Relaxed point defects in LiSiSe2 (P-1)

Each is one defect in a periodic cell, named by the atoms that it adds and removes. Nearby atoms may have rearranged, and its site needn't be the most stable one. Unless it was free, the lattice is the bulk crystal's, which may come from another functional.

One interstitial Se atom (Li18Se37Si18, charge -4), loosely relaxed in r2SCAN:
73
Lattice="0.5355 5.8227 -9.9778 9.8248 8.0326 -0.0067 10.607 -8.0423 0.0055" pbc="T T T"
Li 11.053 -2.174 -9.922
Si 11.834 0.943 -9.495
Si 8.198 8.997 -9.533
Si 14.939 9.162 -9.458
Se 11.186 11.278 -9.294
Se 14.896 2.929 -9.189
Se 8.213 3.281 -9.23
Se 9.664 7.221 -9.069
Se 16.409 7.408 -9.103
Se 13.263 -0.909 -9.025
Li 8.906 0.725 -8.291
Li 11.917 8.771 -8.244
Li 15.385 0.615 -7.909
Se 11.082 2.028 -7.662
Se 6.358 6.144 -7.744
Se 9.904 -1.74 -7.554
Se 13.199 6.224 -7.478
Se 7.489 10.006 -7.521
Se 4.505 2.182 -7.43
Si 8.408 6.638 -7.163
Si 15.323 6.816 -7.15
Si 12.063 -1.342 -7.016
Li 13.547 3.364 -6.906
Li 6.998 3.718 -6.891
Li 20.287 3.836 -6.727
Si 12.942 0.697 -6.184
Se 2.243 4.597 -6.248
Se 9.656 5.001 -6.076
Se 16.705 5.404 -6.114
Si 8.722 8.653 -6.071
Si 5.715 0.768 -6.038
Se 10.83 9.27 -5.853
Se 7.825 1.428 -5.785
Se 14.789 -0.881 -5.436
Se 15.356 2.551 -5.166
Li 8.845 -1.124 -5.106
Li 12.201 7.049 -4.939
Se 6.364 4.587 -4.197
Si 15.208 4.64 -4.245
Se 10.015 -3.44 -4.081
Si 12.204 -2.917 -4.056
Se 4.533 0.6 -4.056
Se 12.921 4.716 -4.116
Si 8.507 5.109 -4.054
Se 11.79 0.834 -4.048
Se 18.264 0.793 -3.989
Si 13.31 -0.859 -3.701
Li 16.414 -0.93 -3.696
Si 5.739 -1.254 -3.157
Li 7.16 1.986 -3.196
Li 10.924 -5.806 -3.087
Li 13.81 2.285 -3.088
Si 8.901 7.134 -2.988
Se 13.323 -4.363 -2.594
Se 7.822 -0.562 -2.637
Se 9.667 3.723 -2.585
Se 10.968 7.663 -2.477
Se 16.367 3.706 -2.308
Se 14.703 -0.491 -1.974
Li 12.101 5.199 -1.722
Li 15.611 -3.087 -1.593
Li 9.052 -2.932 -1.63
Se 4.568 -1.365 -1.109
Se 7.633 6.621 -1.078
Se 11.265 -1.568 -1.021
Se 9.607 -5.578 -0.801
Se 5.986 2.535 -0.845
Se 12.647 2.668 -0.664
Si 12.598 -3.294 -0.561
Si 8.995 4.779 -0.594
Si 5.939 -3.135 -0.473
Li 6.825 -0.069 -0.196
Li 13.083 -0.045 -0.038

One interstitial Se atom (Li18Se37Si18, charge +1, atomic moments summing to 0.6 μB), loosely relaxed in r2SCAN:
73
Lattice="0.5355 5.8227 -9.9778 9.8248 8.0326 -0.0067 10.607 -8.0423 0.0055" pbc="T T T"
Li 13.956 5.826 -9.879
Si 12.004 0.93 -9.463
Si 8.172 9.048 -9.522
Se 8.246 3.116 -9.393
Si 14.965 9.005 -9.45
Se 11.172 11.301 -9.361
Se 15.003 3.163 -9.295
Se 9.613 7.252 -9.061
Se 13.381 -0.904 -8.999
Se 16.373 7.189 -9.021
Li 5.101 8.673 -8.356
Li 8.929 0.66 -8.251
Li 11.878 8.791 -8.285
Se 6.347 6.132 -7.788
Se 10.018 -1.747 -7.504
Se 4.58 2.09 -7.453
Se 7.535 10.102 -7.511
Se 11.41 2.021 -7.45
Se 13.085 6.267 -7.444
Si 12.167 -1.399 -7.056
Li 7.053 3.578 -7.073
Si 8.395 6.716 -7.134
Si 15.223 6.716 -7.052
Li 13.714 3.696 -6.934
Li 9.979 11.728 -6.895
Se 2.554 4.773 -6.153
Se 9.567 5.001 -6.101
Si 8.782 8.756 -6.067
Si 12.564 0.625 -5.984
Si 5.744 0.708 -5.982
Se 16.411 4.999 -6.032
Se 14.699 1.299 -5.883
Se 10.919 9.308 -5.923
Se 7.855 1.367 -5.752
Li 8.878 -1.249 -5.093
Se 5.362 6.631 -5.093
Li 12.05 6.995 -4.997
Se 13.006 4.452 -4.263
Se 6.225 4.553 -4.271
Se 10.036 -3.538 -4.183
Si 12.176 -2.969 -4.073
Si 15.142 5.024 -4.072
Si 8.419 5.184 -4.109
Se 4.504 0.728 -4.004
Se 11.355 0.782 -4
Se 18.533 1.087 -3.914
Li 16.046 0.785 -3.816
Li 11.069 -5.894 -3.117
Si 5.69 -0.997 -2.998
Si 12.509 -0.944 -2.963
Li 7.37 1.877 -3.049
Li 13.525 2.221 -3.007
Si 8.799 7.186 -2.996
Se 13.394 -4.318 -2.597
Se 7.85 -0.614 -2.616
Se 16.299 3.624 -2.612
Se 9.493 3.748 -2.645
Se 10.939 7.525 -2.555
Se 14.531 -0.355 -2.234
Li 9.058 -3.062 -1.778
Li 12.019 5.127 -1.764
Li 5.176 5.137 -1.708
Se 7.539 6.688 -1.09
Se 4.551 -1.456 -1.02
Se 11.303 -1.492 -1.034
Se 5.952 2.581 -0.835
Se 9.746 -5.522 -0.721
Si 5.924 -3.301 -0.587
Si 12.752 -3.284 -0.574
Se 12.622 2.608 -0.628
Si 8.918 4.849 -0.613
Li 6.985 -0.111 -0.184
Li 9.806 8.019 -0.036

One interstitial Se atom (Li18Se37Si18, charge -1, atomic moments summing to 0.6 μB), loosely relaxed in r2SCAN:
73
Lattice="0.5355 5.8227 -9.9778 9.8248 8.0326 -0.0067 10.607 -8.0423 0.0055" pbc="T T T"
Li 20.928 5.785 -9.956
Li 14.179 5.669 -9.886
Si 14.94 9.269 -9.461
Si 11.951 0.906 -9.414
Se 16.87 8.156 -9.434
Si 8.225 9.046 -9.447
Se 14.953 2.931 -9.269
Se 8.162 3.531 -9.281
Se 11.263 11.25 -9.301
Se 13.366 -0.904 -8.956
Se 9.605 7.21 -8.988
Se 16.563 5.605 -8.807
Li 15.707 0.603 -8.186
Li 8.952 1.161 -8.181
Li 11.969 8.704 -8.211
Se 10.084 -1.83 -7.447
Se 4.533 2.026 -7.356
Se 11.416 2.051 -7.41
Se 13.163 6.142 -7.39
Se 6.267 6.306 -7.422
Se 7.588 10.132 -7.45
Si 15.372 6.371 -7.076
Si 12.194 -1.374 -6.994
Si 8.409 6.731 -7.035
Li 9.988 11.703 -6.871
Li 13.795 3.599 -6.814
Li 6.975 3.686 -6.823
Si 5.861 0.52 -6.193
Se 2.808 4.982 -5.964
Se 9.601 5.016 -6.023
Si 8.766 8.75 -5.983
Si 12.553 0.642 -5.929
Se 7.913 1.309 -5.814
Se 10.894 9.343 -5.801
Se 14.669 1.265 -5.71
Se 16.406 4.823 -5.697
Li 8.923 -1.182 -5.019
Li 12.156 6.955 -4.971
Li 15.781 -1.132 -4.947
Se 10.037 -3.592 -4.171
Se 4.556 0.692 -4.223
Se 6.275 4.491 -4.184
Se 12.996 4.477 -4.073
Si 12.17 -3.017 -3.989
Se 18.149 0.781 -3.986
Si 8.407 5.095 -4.024
Se 11.322 0.688 -3.948
Si 15.121 5.097 -3.857
Li 7.152 2.097 -3.217
Li 10.912 -5.921 -3.089
Si 5.695 -0.859 -2.974
Li 13.933 2.124 -2.997
Si 8.77 7.122 -2.982
Si 12.531 -1.008 -2.913
Se 7.846 -0.437 -2.59
Se 2.747 3.608 -2.576
Se 9.603 3.714 -2.575
Se 14.648 -0.537 -2.468
Se 10.875 7.61 -2.52
Se 16.284 3.821 -2.364
Li 8.921 -2.92 -1.718
Li 5.206 5.059 -1.72
Li 12.057 5.09 -1.694
Se 11.364 -1.498 -0.953
Se 4.505 -1.086 -1.011
Se 7.61 6.609 -1.028
Se 9.68 -5.486 -0.655
Se 5.981 2.588 -0.724
Si 12.706 -3.387 -0.566
Se 12.734 2.514 -0.616
Si 9.008 4.793 -0.57
Si 5.83 -2.964 -0.461
Li 6.801 0.112 -0.07

One interstitial Se atom (Li18Se37Si18, charge -3, atomic moments summing to 0.5 μB), loosely relaxed in r2SCAN:
73
Lattice="0.5355 5.8227 -9.9778 9.8248 8.0326 -0.0067 10.607 -8.0423 0.0055" pbc="T T T"
Li 11.062 -2.145 -9.905
Si 11.941 0.96 -9.486
Si 8.199 8.976 -9.508
Si 14.967 9.1 -9.462
Se 14.985 2.95 -9.255
Se 8.228 3.199 -9.324
Se 11.153 11.275 -9.264
Se 16.437 7.349 -9.082
Se 13.312 -0.896 -9
Se 9.665 7.204 -9.044
Li 8.954 0.735 -8.261
Li 5.091 8.553 -8.35
Li 11.92 8.776 -8.224
Se 6.363 6.1 -7.724
Se 11.326 2.075 -7.568
Se 9.956 -1.679 -7.507
Se 7.497 9.993 -7.502
Se 4.56 2.153 -7.447
Se 13.204 6.251 -7.447
Li 13.481 3.652 -7.244
Si 8.409 6.621 -7.139
Si 15.355 6.772 -7.121
Si 12.123 -1.29 -6.985
Li 7.024 3.661 -6.948
Li 20.356 3.822 -6.756
Se 2.298 4.631 -6.243
Se 16.679 5.299 -6.072
Si 8.728 8.641 -6.051
Si 5.75 0.745 -6.031
Si 12.924 0.751 -6.024
Se 9.631 4.979 -6.047
Se 7.857 1.417 -5.779
Se 10.833 9.273 -5.836
Se 14.756 -0.774 -5.436
Se 14.88 2.559 -5.413
Li 8.841 -1.19 -5.08
Li 12.176 7.112 -4.894
Si 15.008 4.672 -4.268
Se 6.319 4.584 -4.177
Se 10.042 -3.461 -4.075
Si 12.226 -2.94 -4.058
Se 4.533 0.633 -4.059
Se 11.718 0.798 -4.003
Se 18.25 0.8 -3.98
Se 12.754 4.787 -3.996
Si 8.467 5.105 -4.031
Si 13.298 -0.872 -3.658
Li 16.41 -0.936 -3.721
Si 5.681 -1.256 -3.166
Li 7.131 1.963 -3.195
Li 10.929 -5.802 -3.052
Li 13.727 2.311 -3.03
Si 8.859 7.134 -2.952
Se 7.782 -0.609 -2.661
Se 13.358 -4.377 -2.608
Se 9.601 3.707 -2.557
Se 16.258 3.62 -2.474
Se 10.913 7.696 -2.429
Se 14.72 -0.431 -1.989
Li 9.138 -2.901 -1.638
Li 5.1 4.987 -1.632
Li 12.067 5.255 -1.606
Se 4.579 -1.407 -1.08
Se 11.304 -1.561 -0.978
Se 7.59 6.617 -1.041
Se 5.973 2.495 -0.806
Se 9.649 -5.512 -0.729
Si 12.673 -3.28 -0.594
Si 5.939 -3.224 -0.566
Se 12.632 2.647 -0.624
Si 8.961 4.779 -0.57
Li 6.839 -0.132 -0.185
Li 13.115 0.006 -0.037

Li in place of one Si atom (Li19Se36Si17, charge +1), relaxed in r2SCAN:
72
Lattice="0.5355 5.8227 -9.9778 9.8248 8.0326 -0.0067 10.607 -8.0423 0.0055" pbc="T T T"
Li 0.576 5.828 -9.966
Li 14.116 5.742 -9.936
Si 15.168 8.746 -9.514
Si 11.982 1.044 -9.387
Si 8.271 9.107 -9.427
Se 15.013 3.249 -9.25
Se 11.358 11.247 -9.296
Se 13.375 -0.797 -8.985
Li 5.248 4.115 -9.002
Se 16.462 6.893 -8.969
Se 9.623 7.215 -9.049
Li 15.691 0.788 -8.271
Li 11.959 8.685 -8.268
Li 8.986 0.307 -8.227
Se 4.722 1.957 -7.612
Se 6.382 6.07 -7.57
Se 10.156 -1.886 -7.441
Se 11.39 2.09 -7.377
Se 13.142 6.242 -7.366
Se 7.598 10.124 -7.425
Si 8.488 6.673 -7.093
Si 12.26 -1.329 -7.008
Si 15.285 6.638 -6.976
Li 10.085 11.636 -6.88
Li 13.779 3.661 -6.795
Li 7.239 3.757 -6.376
Si 5.906 0.67 -6.039
Se 2.901 5.037 -5.977
Se 9.665 5.011 -5.98
Si 8.758 8.703 -6.003
Si 12.578 0.695 -5.946
Se 8.035 1.286 -5.929
Se 14.714 1.289 -5.779
Se 16.467 5.044 -5.785
Se 10.892 9.286 -5.818
Li 8.989 -1.158 -4.938
Li 15.753 -1.138 -4.938
Li 12.128 7.026 -4.89
Se 10.137 -3.596 -4.238
Se 4.662 0.856 -4.131
Se 6.325 4.518 -4.128
Se 13.063 4.51 -4.066
Si 12.259 -2.977 -3.99
Se 11.355 0.748 -3.962
Se 18.096 0.727 -4.045
Si 8.461 5.129 -3.96
Si 15.168 5.147 -3.831
Li 13.964 2.071 -3.188
Li 10.974 -5.875 -3.078
Li 7.196 2.13 -3.03
Si 12.562 -0.946 -2.939
Si 8.751 7.169 -2.937
Si 5.625 -0.825 -2.792
Se 16.474 3.625 -2.578
Se 13.409 -4.349 -2.504
Se 14.685 -0.484 -2.507
Se 9.656 3.743 -2.535
Se 10.845 7.707 -2.488
Se 7.809 -0.496 -2.361
Li 9.156 -2.949 -1.956
Li 15.86 -2.829 -1.677
Li 12.225 5.399 -1.678
Se 4.174 -0.565 -1.112
Se 11.355 -1.425 -0.995
Se 7.631 6.657 -0.953
Se 12.87 2.492 -0.748
Se 5.968 2.782 -0.686
Se 9.658 -5.309 -0.609
Si 12.774 -3.232 -0.522
Si 9.069 4.841 -0.545
Se 6.324 -3.602 -0.357
Li 6.535 0.383 -0.212

Li in place of one Si atom (Li19Se36Si17, charge +3), relaxed in r2SCAN:
72
Lattice="0.5355 5.8227 -9.9778 9.8248 8.0326 -0.0067 10.607 -8.0423 0.0055" pbc="T T T"
Li 0.589 5.761 -9.934
Si 14.986 8.854 -9.467
Si 11.968 1.091 -9.413
Si 8.247 9.076 -9.421
Se 15.054 3.237 -9.278
Se 11.324 11.245 -9.27
Se 13.364 -0.783 -9.032
Se 9.643 7.212 -9.02
Se 16.48 7.156 -9.035
Li 15.719 0.798 -8.255
Li 4.484 4.59 -8.201
Li 11.888 8.716 -8.225
Li 9.134 0.43 -8.062
Se 4.64 2.012 -7.517
Se 6.377 6.179 -7.542
Se 13.16 6.277 -7.475
Se 10.154 -1.844 -7.445
Se 11.394 2.12 -7.39
Se 7.609 10.116 -7.419
Si 8.508 6.703 -7.05
Si 15.283 6.692 -7.051
Si 12.26 -1.28 -7.033
Li 13.784 3.655 -6.911
Li 10.068 11.646 -6.881
Li 7.222 3.791 -6.383
Si 5.863 0.666 -5.974
Si 12.604 0.732 -5.963
Se 9.659 5.009 -5.975
Se 16.509 5.026 -5.992
Se 2.915 5.102 -5.995
Si 8.794 8.736 -5.974
Se 7.966 1.328 -5.791
Se 14.74 1.318 -5.795
Se 10.93 9.312 -5.794
Li 9.131 -1.157 -4.986
Li 12.073 6.991 -4.962
Li 15.806 -1.056 -4.916
Se 10.157 -3.592 -4.262
Se 13.08 4.478 -4.245
Se 6.319 4.557 -4.123
Si 15.204 5.014 -4.067
Si 12.271 -2.967 -3.988
Se 4.616 0.703 -3.976
Se 11.374 0.762 -3.983
Se 18.167 0.767 -3.992
Si 8.46 5.15 -3.957
Li 13.948 2.041 -3.222
Li 10.975 -5.886 -3.099
Li 7.214 2.202 -3.061
Si 5.813 -1.01 -2.962
Si 12.589 -0.926 -2.954
Si 8.802 7.173 -2.9
Se 16.392 3.516 -2.657
Se 13.422 -4.348 -2.524
Se 14.705 -0.454 -2.504
Se 9.633 3.742 -2.522
Se 10.92 7.669 -2.461
Se 7.886 -0.581 -2.354
Li 9.313 -2.948 -1.949
Li 11.959 5.062 -1.825
Li 5.255 5.193 -1.698
Se 4.509 -1.639 -1.02
Se 11.392 -1.398 -1.005
Se 7.632 6.672 -0.944
Se 12.775 2.563 -0.777
Se 5.968 2.678 -0.702
Se 9.584 -5.22 -0.573
Se 6.125 -3.366 -0.559
Si 12.8 -3.216 -0.546
Si 9.03 4.84 -0.523
Li 6.804 0.363 -0.097
Li 13.646 -0.1 -0.003

Li in place of one Si atom (Li19Se36Si17, charge -1), relaxed in r2SCAN:
72
Lattice="0.5355 5.8227 -9.9778 9.8248 8.0326 -0.0067 10.607 -8.0423 0.0055" pbc="T T T"
Li 14.316 5.861 -9.959
Si 11.986 1.031 -9.442
Si 8.217 9.021 -9.432
Se 7.517 2.635 -9.281
Se 15.035 3.249 -9.273
Se 11.257 11.228 -9.297
Si 15.583 9.267 -9.114
Se 13.387 -0.802 -9.006
Se 9.607 7.188 -9.012
Se 16.541 7.153 -8.89
Li 15.721 0.707 -8.239
Li 12.123 8.82 -8.208
Li 8.939 0.609 -8.146
Se 10.122 -1.813 -7.459
Se 6.314 6.231 -7.468
Se 13.126 6.35 -7.544
Se 11.36 2.091 -7.436
Se 7.598 10.1 -7.428
Se 4.609 2.099 -7.275
Si 8.442 6.7 -7.054
Si 12.231 -1.301 -7.035
Si 15.255 6.759 -7.021
Li 10.021 11.69 -6.865
Li 6.916 3.63 -6.808
Li 13.832 3.754 -6.802
Si 12.558 0.72 -5.975
Se 9.615 4.994 -6.004
Se 2.849 5.072 -5.976
Se 16.4 5.057 -6.043
Si 8.786 8.712 -5.98
Si 5.785 0.702 -5.87
Se 14.688 1.304 -5.818
Se 10.904 9.342 -5.778
Se 7.93 1.255 -5.668
Li 5.197 6.935 -4.995
Li 12.07 6.931 -4.973
Li 8.888 -1.172 -4.875
Se 10.094 -3.56 -4.2
Se 6.273 4.472 -4.182
Se 13.064 4.512 -4.228
Si 12.207 -2.917 -3.993
Se 18.134 0.702 -4.012
Se 4.543 0.808 -3.97
Se 11.342 0.781 -3.986
Si 8.407 5.048 -4.003
Si 15.239 5.054 -4.029
Li 10.941 -5.911 -3.097
Li 7.163 2.026 -3.064
Li 14.273 2.215 -3.141
Se 16.486 3.534 -2.963
Si 8.737 7.077 -2.963
Si 5.599 -0.943 -2.859
Si 12.546 -0.893 -2.936
Se 13.391 -4.286 -2.523
Se 14.675 -0.423 -2.513
Se 9.598 3.683 -2.536
Se 10.836 7.602 -2.517
Se 7.773 -0.573 -2.363
Li 8.639 -3.156 -1.912
Li 5.242 5.11 -1.739
Li 12.224 5.349 -1.698
Li 5.437 -3.193 -1.247
Se 11.38 -1.353 -0.975
Se 4.288 -1.003 -1.046
Se 7.576 6.603 -0.985
Se 9.713 -5.42 -0.677
Se 5.929 2.625 -0.678
Se 13.426 3.101 -0.653
Si 12.765 -3.185 -0.529
Si 8.99 4.78 -0.545
Li 6.432 0.013 -0.07
Li 9.83 8.03 -0.014

Li in place of one Si atom (Li19Se36Si17, charge -3), relaxed in r2SCAN:
72
Lattice="0.5355 5.8227 -9.9778 9.8248 8.0326 -0.0067 10.607 -8.0423 0.0055" pbc="T T T"
Li 11.147 -2.221 -9.956
Li 7.377 5.553 -9.962
Li 14.129 5.937 -9.963
Si 15.151 9.153 -9.672
Si 11.928 1 -9.406
Si 8.221 9.047 -9.425
Se 14.983 3.21 -9.268
Se 11.263 11.275 -9.279
Se 8.563 3.414 -9.211
Se 13.368 -0.816 -8.985
Se 16.392 7.118 -9.033
Se 9.595 7.21 -8.992
Li 8.691 1.029 -8.392
Li 15.731 0.685 -8.241
Li 12.144 8.715 -8.248
Se 4.568 2.108 -7.469
Se 13.081 6.247 -7.45
Se 10.101 -1.819 -7.442
Se 11.35 2.061 -7.389
Se 6.294 6.265 -7.427
Se 7.601 10.123 -7.416
Li 7.11 3.559 -7.186
Si 15.234 6.742 -7.101
Si 12.208 -1.327 -7.011
Si 8.427 6.696 -7.039
Li 13.843 3.735 -6.757
Li 10.039 11.712 -6.84
Si 5.692 0.736 -6.046
Si 12.576 0.694 -5.967
Se 2.815 5.02 -5.974
Se 16.394 5.074 -6
Si 8.786 8.716 -5.977
Se 9.624 5.042 -5.936
Se 7.843 1.308 -5.824
Se 14.709 1.28 -5.802
Se 10.904 9.34 -5.781
Li 8.768 -1.156 -5.008
Li 5.212 6.928 -4.976
Li 12.102 6.906 -4.951
Se 10.055 -3.562 -4.162
Se 13.063 4.476 -4.182
Se 4.494 0.757 -4.058
Se 6.258 4.511 -4.137
Si 12.174 -2.943 -3.99
Se 18.157 0.743 -3.988
Se 11.352 0.761 -3.986
Si 8.388 5.091 -3.966
Si 15.232 5.039 -3.946
Li 7.058 2.034 -3.186
Li 10.918 -5.919 -3.098
Li 14.09 2.25 -2.983
Si 5.603 -0.944 -2.877
Si 12.546 -0.922 -2.936
Si 8.753 7.109 -2.928
Se 16.401 3.575 -2.742
Se 7.78 -0.465 -2.567
Se 13.345 -4.322 -2.51
Se 14.679 -0.484 -2.527
Se 9.597 3.724 -2.527
Se 10.864 7.597 -2.498
Li 5.232 5.097 -1.707
Li 8.831 -2.958 -1.606
Li 12.341 5.09 -1.645
Se 11.342 -1.393 -0.999
Se 4.437 -1.139 -0.98
Se 7.587 6.638 -0.949
Se 9.694 -5.513 -0.67
Li 6.178 -2.965 -0.689
Se 12.697 2.515 -0.686
Se 5.946 2.628 -0.668
Si 12.708 -3.226 -0.513
Si 9.005 4.809 -0.527

Li in place of one Si atom (Li19Se36Si17, charge +2, atomic moments summing to 0.6 μB), relaxed in r2SCAN:
72
Lattice="0.5355 5.8227 -9.9778 9.8248 8.0326 -0.0067 10.607 -8.0423 0.0055" pbc="T T T"
Li 14.163 5.752 -9.973
Li 0.594 5.768 -9.948
Si 15.119 8.838 -9.515
Si 11.986 1.07 -9.417
Si 8.257 9.058 -9.427
Se 15.05 3.248 -9.272
Se 11.337 11.226 -9.268
Se 13.386 -0.789 -9.018
Se 16.478 7.028 -9
Se 9.617 7.177 -9.033
Li 4.523 4.549 -8.406
Li 15.722 0.802 -8.254
Li 11.968 8.688 -8.256
Li 9.061 0.366 -8.147
Se 4.702 2.009 -7.578
Se 10.169 -1.866 -7.451
Se 6.355 6.176 -7.492
Se 11.397 2.099 -7.4
Se 13.144 6.265 -7.429
Se 7.617 10.108 -7.426
Si 8.499 6.686 -7.058
Si 12.271 -1.298 -7.029
Si 15.277 6.675 -7.023
Li 13.799 3.672 -6.85
Li 10.057 11.634 -6.888
Li 7.192 3.773 -6.393
Si 5.882 0.678 -6.013
Si 12.604 0.721 -5.964
Se 9.648 4.986 -5.986
Se 2.927 5.082 -5.995
Si 8.796 8.716 -5.984
Se 8.001 1.309 -5.853
Se 16.482 5.045 -5.892
Se 14.735 1.32 -5.788
Se 10.928 9.301 -5.805
Li 9.036 -1.156 -4.959
Li 15.812 -1.077 -4.926
Li 12.111 7.015 -4.932
Se 10.156 -3.596 -4.261
Se 13.066 4.5 -4.179
Se 4.634 0.801 -4.056
Se 6.328 4.523 -4.108
Si 12.273 -2.975 -3.996
Se 18.153 0.745 -4.011
Se 11.374 0.752 -3.986
Si 8.468 5.124 -3.958
Si 15.177 5.094 -3.956
Li 13.99 2.066 -3.182
Li 10.971 -5.899 -3.102
Li 7.21 2.137 -3.064
Si 12.589 -0.934 -2.96
Si 5.705 -0.906 -2.865
Si 8.787 7.158 -2.917
Se 16.429 3.571 -2.623
Se 13.428 -4.348 -2.523
Se 14.708 -0.469 -2.515
Se 9.664 3.735 -2.527
Se 10.894 7.675 -2.474
Se 7.841 -0.536 -2.367
Li 9.23 -2.957 -1.95
Li 12.098 5.177 -1.758
Li 5.262 5.191 -1.69
Se 4.31 -1.099 -1.052
Se 11.388 -1.413 -1.013
Se 7.64 6.646 -0.947
Se 12.845 2.541 -0.765
Se 5.959 2.693 -0.691
Se 9.635 -5.271 -0.605
Se 6.246 -3.492 -0.486
Si 12.804 -3.22 -0.542
Si 9.05 4.816 -0.533
Li 6.596 0.288 -0.119

Li in place of one Si atom (Li19Se36Si17, charge -2, atomic moments summing to 0.5 μB), relaxed in r2SCAN:
72
Lattice="0.5355 5.8227 -9.9778 9.8248 8.0326 -0.0067 10.607 -8.0423 0.0055" pbc="T T T"
Li 0.543 5.815 -9.958
Li 7.317 5.563 -9.947
Si 15.177 9.059 -9.536
Si 11.954 0.989 -9.399
Si 8.21 9.04 -9.431
Se 14.993 3.22 -9.259
Se 11.265 11.253 -9.286
Se 8.359 3.28 -9.212
Se 13.383 -0.826 -8.967
Se 16.453 7.142 -9.026
Se 9.591 7.2 -9
Li 8.812 0.964 -8.329
Li 15.736 0.685 -8.23
Li 12.056 8.75 -8.245
Se 4.625 2.112 -7.533
Se 13.105 6.269 -7.486
Se 10.104 -1.822 -7.43
Se 11.364 2.063 -7.387
Se 6.292 6.273 -7.423
Se 7.601 10.125 -7.423
Li 7.137 3.628 -7.069
Si 15.243 6.74 -7.079
Si 12.213 -1.332 -7.001
Si 8.426 6.71 -7.036
Li 13.824 3.711 -6.782
Li 10.036 11.711 -6.841
Si 5.752 0.74 -6.043
Si 12.571 0.691 -5.952
Se 2.819 5.015 -5.961
Se 9.633 5.045 -5.956
Se 16.399 5.07 -5.999
Si 8.786 8.728 -5.979
Se 7.887 1.3 -5.803
Se 14.7 1.292 -5.785
Se 10.91 9.34 -5.787
Li 8.81 -1.188 -4.974
Li 5.216 6.928 -4.972
Li 12.052 6.919 -4.962
Se 6.27 4.492 -4.161
Se 13.038 4.489 -4.198
Se 10.053 -3.573 -4.144
Se 4.497 0.792 -4.108
Si 12.174 -2.955 -3.978
Se 18.158 0.747 -3.989
Se 11.346 0.761 -3.968
Si 8.397 5.086 -3.981
Si 15.197 5.058 -3.953
Li 10.925 -5.919 -3.084
Li 7.086 2.064 -3.132
Li 14.118 2.197 -3.114
Si 5.579 -0.911 -2.9
Si 12.537 -0.93 -2.929
Si 8.75 7.106 -2.938
Se 16.361 3.584 -2.731
Se 13.358 -4.324 -2.502
Se 7.755 -0.474 -2.547
Se 14.67 -0.484 -2.514
Se 9.594 3.715 -2.531
Se 10.862 7.597 -2.506
Li 5.242 5.087 -1.716
Li 12.266 5.225 -1.693
Li 8.82 -3.013 -1.597
Se 11.34 -1.397 -0.98
Se 4.381 -1.073 -1.013
Se 7.587 6.628 -0.959
Li 6.087 -2.886 -0.824
Se 9.712 -5.515 -0.656
Se 5.931 2.622 -0.668
Se 12.83 2.611 -0.716
Si 12.721 -3.228 -0.508
Si 8.998 4.798 -0.533
Li 13.635 0.028 -0.005

Li in place of one Se atom (Li19Se35Si18, charge +1), loosely relaxed in r2SCAN:
72
Lattice="0.5355 5.8227 -9.9778 9.8248 8.0326 -0.0067 10.607 -8.0423 0.0055" pbc="T T T"
Li 7.458 5.6 -9.912
Si 12.077 1.097 -9.56
Si 15.007 9.049 -9.446
Se 8.266 3.174 -9.299
Si 8.113 9.205 -9.326
Se 11.2 11.301 -9.283
Se 13.3 -0.908 -9.104
Se 16.379 7.19 -9.032
Se 9.47 7.306 -9.049
Li 15.638 2.588 -8.617
Li 8.98 0.641 -8.3
Li 11.867 8.804 -8.269
Li 4.946 7.914 -8.192
Se 13.117 6.146 -7.562
Se 10.054 -1.766 -7.461
Se 11.338 2.095 -7.504
Se 4.563 2.08 -7.437
Se 6.367 6.068 -7.419
Se 18.299 2.251 -7.302
Si 12.191 -1.318 -7.095
Si 15.212 6.696 -7.07
Si 8.443 6.759 -7.024
Li 7.055 3.549 -6.883
Li 10.054 11.749 -6.835
Li 13.325 3.772 -6.532
Se 14.745 1.408 -6.169
Si 12.589 0.731 -6.115
Si 5.731 0.679 -5.99
Se 16.425 5.034 -6.002
Se 2.818 5.062 -6.042
Se 9.693 5.1 -5.97
Si 8.792 8.773 -5.933
Se 7.882 1.233 -5.841
Se 10.936 9.309 -5.786
Li 8.977 -1.156 -5.004
Li 5.262 6.926 -4.977
Li 11.89 6.889 -4.999
Se 10.101 -3.534 -4.201
Se 6.315 4.431 -4.215
Se 11.49 0.866 -4.052
Se 13.08 4.54 -4.111
Si 12.232 -2.931 -4.022
Se 4.543 0.797 -3.988
Se 18.132 0.771 -3.985
Si 8.421 5.108 -3.995
Si 15.229 5.125 -3.997
Li 7.198 2.064 -3.373
Li 11.032 -5.862 -3.085
Si 12.573 -0.901 -2.986
Li 13.914 2.187 -3.03
Si 5.75 -0.88 -2.93
Si 8.733 7.137 -2.942
Se 13.421 -4.291 -2.576
Se 14.713 -0.418 -2.555
Se 16.408 3.73 -2.562
Se 7.854 -0.355 -2.461
Se 9.568 3.736 -2.504
Se 10.852 7.601 -2.515
Li 5.167 5.162 -2.012
Li 9.129 -2.949 -1.746
Li 11.994 5.192 -1.688
Se 4.581 -1.386 -0.967
Se 11.432 -1.372 -1.013
Se 7.522 6.674 -1.002
Se 9.77 -5.402 -0.748
Se 12.701 2.664 -0.687
Si 5.977 -3.231 -0.547
Si 13.029 -3.105 -0.476
Si 8.928 4.864 -0.532
Se 5.595 3.051 -0.317
Li 13.421 0.226 -0.143
Li 20.336 0.04 -0.02
